Relaxed point defects in CaCu6O8 (Fm-3m)

Each is one defect in a periodic cell, named by the atoms that it adds and removes. Nearby atoms may have rearranged, and its site needn't be the most stable one. Unless it was free, the lattice is the bulk crystal's, which may come from another functional.

One interstitial Al atom (AlCa5Cu30O40, net moment 9 μB), relaxed in r2SCAN with the lattice free:
76
Lattice="-0.0166 -0.01 9.2699 9.2477 4.6084 13.8832 4.572 13.8689 27.7864" pbc="T T T"
Al 2.33 2.35 6.91
O 1.315 1.372 7.946
Cu 2.148 2.417 9.533
O 5.973 3.254 10.569
O 1.233 1.288 10.731
O 3.298 3.343 10.715
Cu 2.284 4.73 11.534
O 1.153 3.428 12.27
Cu 2.094 2.233 13.379
O 1.208 2.858 14.953
Cu 6.963 4.616 16.176
Cu 4.681 7.023 16.206
Cu 2.23 5.152 16.382
O 5.956 5.94 17.115
O 6.081 3.296 17.227
O 2.831 3.58 17.276
O 3.423 6.242 17.32
Ca 4.59 4.611 18.513
Cu 6.854 6.917 18.474
O 7.758 7.939 19.802
O 5.935 5.923 19.859
O 3.27 6.012 19.882
Cu 8.936 6.796 20.715
Cu 6.871 4.564 20.813
Cu 4.628 6.923 20.833
O 7.759 5.872 21.826
O 3.29 7.884 21.806
O 5.941 7.906 21.795
Cu 6.863 6.91 23.129
Ca 4.602 9.243 23.153
O 7.827 5.94 24.448
O 3.266 7.903 24.528
O 5.963 7.911 24.467
O 5.939 10.564 24.521
Cu 9.094 6.94 25.393
Cu 6.901 9.236 25.469
Cu 4.576 11.506 25.461
O 7.822 7.881 26.412
O 7.862 10.55 26.453
O 10.583 10.593 26.459
O 5.884 12.401 26.496
Ca 9.207 9.215 27.782
Cu 6.886 11.477 27.819
O 10.488 10.712 29.093
O 5.902 12.476 29.125
O 7.866 10.564 29.165
Cu 6.854 9.241 30.099
Cu 4.567 11.542 30.1
Cu 9.167 11.586 30.111
Cu 6.866 13.786 30.092
O 5.903 10.57 31.048
O 7.853 12.485 31.071
O 10.528 12.528 31.076
Cu 6.902 11.477 32.408
Ca 9.206 13.858 32.437
Cu 11.561 11.659 32.474
O 7.914 12.392 33.733
O 10.567 12.511 33.822
O 8.124 15.097 34.195
Cu 9.229 11.487 34.744
Cu 11.631 13.803 34.707
Cu 9.693 15.98 34.804
Cu 6.999 13.567 34.874
O 12.511 15.197 35.698
Cu 11.535 11.596 37.028
Cu 11.577 16.163 37.075
O 12.492 15.163 38.385
Cu 9.236 16.159 39.347
Cu 11.516 13.835 39.362
O 7.881 15.128 40.242
O 12.494 17.14 40.246
O 10.563 15.176 40.297
Cu 11.612 16.133 41.588
Ca 13.811 18.457 41.659
O 10.802 15.061 42.889
O 12.491 17.13 43.008
